Relaxed structures: Fm-3m Co2MnAl(111) on C2/c Y2SiO5(10-1)

6 cells of Co2MnAl(111) on 1 of Y2SiO5(10-1), with [1-21] along [010]; the film is strained by +4.3% and −3.0% in the plane and −0.7% along its normal. The learned potential PET-MAD placed the film on the substrate, for up to three pairs of terminations. DFT then relaxed up to 6 Å on each side of the interface, with the rest of the substrate held and the rest of the film rigid, and the same atoms of each slab alone.

The slab of C2/c Y2SiO5(10-1) alone (80 O, 16 Si and 32 Y atoms), relaxed in r2SCAN+rVV10:
128
Lattice="6.704 0 0 0 12.4875 0 0 0 33.6" pbc="T T F"
O 2.984 3.178 6.937
O 0.395 9.418 6.912
O 1.784 0.654 7.074
O 1.585 6.897 7.077
Y 1.71 4.808 7.637
Y 1.655 11.051 7.631
Si 2.59 1.858 7.787
Si 0.768 8.102 7.775
O 6.327 4.35 7.866
O 3.739 10.589 7.867
O 3.911 1.316 8.624
Y 5.967 2.315 8.581
O 6.143 7.563 8.602
Y 4.083 8.552 8.583
O 1.522 2.506 8.901
O 1.824 8.751 8.902
O 6.327 0.091 9.269
O 3.731 6.327 9.269
Y 5.83 5.545 9.672
Y 4.233 11.784 9.677
O 1.383 5.298 9.849
O 1.971 11.54 9.845
O 5.968 3.351 10.463
Si 2.751 5.924 10.509
O 4.085 9.591 10.464
Si 0.605 12.168 10.505
Y 1.646 3.095 11.039
Y 1.706 9.342 11.039
O 3.372 4.613 11.244
O 6.68 10.858 11.236
O 0.918 0.916 11.476
O 2.44 7.162 11.475
O 5.743 5.852 11.993
O 4.314 12.095 11.995
O 3.344 2.121 12.28
O 0.009 8.365 12.28
Y 5.062 3.652 12.471
Y 4.994 9.896 12.471
Si 3.963 0.807 13.023
O 0.649 3.321 12.952
Si 6.093 7.051 13.023
O 2.703 9.565 12.952
Y 0.849 1.166 13.694
Y 2.503 7.409 13.694
O 5.29 1.431 13.767
O 4.766 7.675 13.767
O 2.914 0.32 14.169
O 0.438 6.564 14.169
O 2.914 5.276 14.369
O 0.438 11.52 14.369
O 5.29 4.165 14.772
Y 0.849 4.43 14.844
O 4.766 10.408 14.772
Y 2.503 10.674 14.844
Si 3.963 4.789 15.515
Si 6.093 11.032 15.515
O 0.649 2.274 15.587
O 2.703 8.518 15.587
Y 5.062 1.943 16.067
Y 4.994 8.187 16.067
O 3.344 3.474 16.258
O 0.009 9.718 16.258
O 4.334 6.005 16.509
O 5.722 12.249 16.509
O 0.982 4.715 17.096
O 2.37 10.959 17.096
O 3.361 1.002 17.347
O 6.695 7.246 17.347
Y 1.642 2.533 17.538
Y 1.71 8.777 17.538
O 6.055 2.202 18.018
O 4.001 8.446 18.018
Si 0.611 5.932 18.089
Si 2.741 12.175 18.089
Y 5.855 0.046 18.761
O 1.414 0.312 18.833
Y 4.201 6.29 18.761
O 1.938 6.556 18.833
O 6.266 5.444 19.235
O 3.79 11.688 19.235
O 3.79 4.157 19.435
O 6.266 10.4 19.435
O 1.414 3.046 19.838
O 1.938 9.289 19.838
Y 5.855 3.311 19.91
Y 4.201 9.555 19.91
Si 2.741 3.669 20.582
Si 0.611 9.913 20.582
O 6.055 1.155 20.653
O 4.001 7.399 20.653
Y 1.642 0.824 21.133
Y 1.71 7.068 21.133
O 3.363 2.356 21.328
O 6.693 8.6 21.328
O 2.393 4.873 21.607
O 0.959 11.117 21.607
O 5.789 3.564 22.135
O 4.268 9.808 22.135
O 0.024 6.11 22.375
O 3.327 12.354 22.378
Y 5.062 1.384 22.567
Y 4.994 7.628 22.567
O 0.73 1.13 23.133
Si 6.103 4.799 23.109
O 2.622 7.372 23.133
Si 3.954 11.042 23.11
O 4.737 5.432 23.767
O 5.321 11.677 23.767
Y 2.477 5.186 23.923
Y 0.878 11.431 23.922
O 0.384 4.384 24.341
O 2.97 10.627 24.343
O 5.207 1.977 24.711
O 4.849 8.22 24.712
O 2.807 3.155 24.943
O 0.545 9.4 24.936
Y 0.761 2.159 25.017
Y 2.59 8.402 25.017
O 0.4 0.132 25.727
O 2.954 6.374 25.727
Si 4.118 2.622 25.801
Si 5.942 8.865 25.798
Y 5.038 5.922 25.991
Y 5.022 12.165 25.992
O 4.886 3.839 26.527
O 5.176 10.082 26.528
O 6.349 7.547 26.644
O 3.716 1.304 26.65

The strained slab of Fm-3m Co2MnAl(111) alone (24 Al, 48 Co and 24 Mn atoms), relaxed in r2SCAN+rVV10:
96
Lattice="6.704 0 0 0 12.4875 0 0 0 25.6" pbc="T T F"
Mn 3.21 1.629 6.616
Mn 6.562 3.711 6.616
Mn 3.21 5.792 6.616
Mn 6.562 7.873 6.616
Mn 3.21 9.954 6.616
Mn 6.562 12.036 6.616
Co 5.497 1.629 7.523
Co 2.144 3.71 7.523
Co 5.497 5.792 7.523
Co 2.144 7.873 7.523
Co 5.497 9.954 7.523
Co 2.144 12.035 7.523
Al 1.048 1.629 8.345
Al 4.399 3.71 8.345
Al 1.048 5.792 8.345
Al 4.399 7.873 8.345
Al 1.048 9.954 8.345
Al 4.399 12.035 8.345
Co 3.309 1.629 9.083
Co 6.661 3.71 9.083
Co 3.309 5.792 9.083
Co 6.661 7.873 9.083
Co 3.309 9.954 9.083
Co 6.661 12.035 9.083
Mn 5.561 1.629 9.95
Mn 2.209 3.71 9.95
Mn 5.561 5.791 9.95
Mn 2.209 7.873 9.95
Mn 5.561 9.954 9.95
Mn 2.209 12.035 9.95
Co 1.114 1.629 10.753
Co 4.466 3.71 10.753
Co 1.114 5.791 10.753
Co 4.466 7.873 10.753
Co 1.114 9.954 10.753
Co 4.466 12.035 10.753
Al 3.367 1.629 11.566
Al 0.015 3.71 11.566
Al 3.367 5.791 11.566
Al 0.015 7.873 11.566
Al 3.367 9.954 11.566
Al 0.015 12.035 11.566
Co 5.625 1.629 12.395
Co 2.273 3.71 12.395
Co 5.625 5.791 12.395
Co 2.273 7.873 12.395
Co 5.625 9.954 12.395
Co 2.273 12.035 12.395
Mn 1.156 1.629 13.205
Mn 4.508 3.71 13.205
Mn 1.156 5.791 13.205
Mn 4.508 7.873 13.205
Mn 1.156 9.954 13.205
Mn 4.508 12.035 13.205
Co 3.391 1.629 14.014
Co 0.038 3.71 14.014
Co 3.391 5.791 14.014
Co 0.038 7.873 14.014
Co 3.391 9.954 14.014
Co 0.038 12.035 14.014
Al 5.625 1.629 14.823
Al 2.273 3.71 14.823
Al 5.625 5.791 14.823
Al 2.273 7.873 14.823
Al 5.625 9.954 14.823
Al 2.273 12.035 14.823
Co 1.156 1.629 15.633
Co 4.508 3.71 15.633
Co 1.156 5.791 15.633
Co 4.508 7.873 15.633
Co 1.156 9.954 15.633
Co 4.508 12.035 15.633
Mn 3.391 1.629 16.442
Mn 0.038 3.71 16.442
Mn 3.391 5.791 16.442
Mn 0.038 7.873 16.442
Mn 3.391 9.954 16.442
Mn 0.038 12.035 16.442
Co 5.625 1.629 17.252
Co 2.273 3.71 17.252
Co 5.625 5.791 17.252
Co 2.273 7.873 17.252
Co 5.625 9.954 17.252
Co 2.273 12.035 17.252
Al 1.156 1.629 18.061
Al 4.508 3.71 18.061
Al 1.156 5.791 18.061
Al 4.508 7.873 18.061
Al 1.156 9.954 18.061
Al 4.508 12.035 18.061
Co 3.391 1.629 18.87
Co 0.038 3.71 18.87
Co 3.391 5.791 18.87
Co 0.038 7.873 18.87
Co 3.391 9.954 18.87
Co 0.038 12.035 18.87

The strained slab of Fm-3m Co2MnAl(111) alone (24 Al, 48 Co and 24 Mn atoms), relaxed in r2SCAN+rVV10:
96
Lattice="6.704 0 0 0 12.4875 0 0 0 25.6" pbc="T T F"
Co 3.404 1.643 6.761
Co 0.052 3.724 6.761
Co 3.404 5.805 6.761
Co 0.052 7.886 6.761
Co 3.404 9.968 6.761
Co 0.052 12.049 6.761
Mn 5.736 1.642 7.559
Mn 2.384 3.724 7.559
Mn 5.736 5.805 7.559
Mn 2.384 7.886 7.559
Mn 5.736 9.967 7.559
Mn 2.384 12.049 7.559
Co 1.341 1.642 8.135
Co 4.693 3.724 8.135
Co 1.341 5.805 8.135
Co 4.693 7.886 8.135
Co 1.341 9.967 8.135
Co 4.693 12.048 8.135
Al 3.573 1.642 9.168
Al 0.221 3.724 9.168
Al 3.573 5.805 9.168
Al 0.221 7.886 9.168
Al 3.573 9.967 9.168
Al 0.221 12.049 9.168
Co 5.842 1.643 9.949
Co 2.49 3.724 9.949
Co 5.842 5.805 9.949
Co 2.49 7.886 9.949
Co 5.842 9.968 9.949
Co 2.49 12.049 9.949
Mn 1.393 1.643 10.741
Mn 4.745 3.724 10.741
Mn 1.393 5.805 10.741
Mn 4.745 7.886 10.741
Mn 1.393 9.968 10.741
Mn 4.745 12.049 10.741
Co 3.651 1.643 11.578
Co 0.299 3.724 11.578
Co 3.651 5.805 11.578
Co 0.299 7.887 11.578
Co 3.651 9.968 11.578
Co 0.299 12.049 11.578
Al 5.916 1.643 12.395
Al 2.563 3.724 12.395
Al 5.916 5.805 12.395
Al 2.563 7.887 12.395
Al 5.916 9.968 12.395
Al 2.563 12.049 12.395
Co 1.446 1.643 13.205
Co 4.798 3.724 13.205
Co 1.446 5.805 13.205
Co 4.798 7.887 13.205
Co 1.446 9.968 13.205
Co 4.798 12.049 13.205
Mn 3.681 1.643 14.014
Mn 0.329 3.724 14.014
Mn 3.681 5.805 14.014
Mn 0.329 7.887 14.014
Mn 3.681 9.968 14.014
Mn 0.329 12.049 14.014
Co 5.916 1.643 14.823
Co 2.563 3.724 14.823
Co 5.916 5.805 14.823
Co 2.563 7.887 14.823
Co 5.916 9.968 14.823
Co 2.563 12.049 14.823
Al 1.446 1.643 15.633
Al 4.798 3.724 15.633
Al 1.446 5.805 15.633
Al 4.798 7.887 15.633
Al 1.446 9.968 15.633
Al 4.798 12.049 15.633
Co 3.681 1.643 16.442
Co 0.329 3.724 16.442
Co 3.681 5.805 16.442
Co 0.329 7.887 16.442
Co 3.681 9.968 16.442
Co 0.329 12.049 16.442
Mn 5.916 1.643 17.252
Mn 2.563 3.724 17.252
Mn 5.916 5.805 17.252
Mn 2.563 7.887 17.252
Mn 5.916 9.968 17.252
Mn 2.563 12.049 17.252
Co 1.446 1.643 18.061
Co 4.798 3.724 18.061
Co 1.446 5.805 18.061
Co 4.798 7.887 18.061
Co 1.446 9.968 18.061
Co 4.798 12.049 18.061
Al 3.681 1.643 18.87
Al 0.329 3.724 18.87
Al 3.681 5.805 18.87
Al 0.329 7.887 18.87
Al 3.681 9.968 18.87
Al 0.329 12.049 18.87

The strained slab of Fm-3m Co2MnAl(111) alone (24 Al, 48 Co and 24 Mn atoms), relaxed in r2SCAN+rVV10:
96
Lattice="6.704 0 0 0 12.4875 0 0 0 25.6" pbc="T T F"
Al 3.225 1.885 6.768
Al 6.577 3.966 6.768
Al 3.225 6.047 6.768
Al 6.577 8.128 6.768
Al 3.225 10.21 6.768
Al 6.577 12.291 6.768
Co 5.496 1.885 7.435
Co 2.144 3.966 7.435
Co 5.496 6.047 7.435
Co 2.144 8.128 7.435
Co 5.496 10.21 7.435
Co 2.144 12.291 7.435
Mn 1.055 1.885 8.319
Mn 4.407 3.966 8.319
Mn 1.055 6.047 8.319
Mn 4.407 8.128 8.319
Mn 1.055 10.21 8.319
Mn 4.407 12.291 8.319
Co 3.313 1.885 9.14
Co 6.665 3.966 9.14
Co 3.313 6.047 9.14
Co 6.665 8.128 9.14
Co 3.313 10.21 9.14
Co 6.665 12.291 9.14
Al 5.562 1.885 9.952
Al 2.21 3.966 9.952
Al 5.562 6.047 9.952
Al 2.21 8.128 9.952
Al 5.562 10.21 9.952
Al 2.21 12.291 9.952
Co 1.111 1.885 10.741
Co 4.463 3.966 10.741
Co 1.111 6.047 10.741
Co 4.463 8.128 10.741
Co 1.111 10.21 10.741
Co 4.463 12.291 10.741
Mn 3.365 1.884 11.586
Mn 0.013 3.966 11.586
Mn 3.365 6.047 11.586
Mn 0.013 8.128 11.586
Mn 3.365 10.209 11.586
Mn 0.013 12.291 11.586
Co 5.626 1.885 12.395
Co 2.274 3.966 12.395
Co 5.626 6.047 12.395
Co 2.274 8.129 12.395
Co 5.626 10.21 12.395
Co 2.274 12.291 12.395
Al 1.157 1.885 13.205
Al 4.509 3.966 13.205
Al 1.157 6.047 13.205
Al 4.509 8.129 13.205
Al 1.157 10.21 13.205
Al 4.509 12.291 13.205
Co 3.392 1.885 14.014
Co 0.04 3.966 14.014
Co 3.392 6.047 14.014
Co 0.04 8.129 14.014
Co 3.392 10.21 14.014
Co 0.04 12.291 14.014
Mn 5.626 1.885 14.823
Mn 2.274 3.966 14.823
Mn 5.626 6.047 14.823
Mn 2.274 8.129 14.823
Mn 5.626 10.21 14.823
Mn 2.274 12.291 14.823
Co 1.157 1.885 15.633
Co 4.509 3.966 15.633
Co 1.157 6.047 15.633
Co 4.509 8.129 15.633
Co 1.157 10.21 15.633
Co 4.509 12.291 15.633
Al 3.392 1.885 16.442
Al 0.04 3.966 16.442
Al 3.392 6.047 16.442
Al 0.04 8.129 16.442
Al 3.392 10.21 16.442
Al 0.04 12.291 16.442
Co 5.626 1.885 17.252
Co 2.274 3.966 17.252
Co 5.626 6.047 17.252
Co 2.274 8.129 17.252
Co 5.626 10.21 17.252
Co 2.274 12.291 17.252
Mn 1.157 1.885 18.061
Mn 4.509 3.966 18.061
Mn 1.157 6.047 18.061
Mn 4.509 8.129 18.061
Mn 1.157 10.21 18.061
Mn 4.509 12.291 18.061
Co 3.392 1.885 18.87
Co 0.04 3.966 18.87
Co 3.392 6.047 18.87
Co 0.04 8.129 18.87
Co 3.392 10.21 18.87
Co 0.04 12.291 18.87
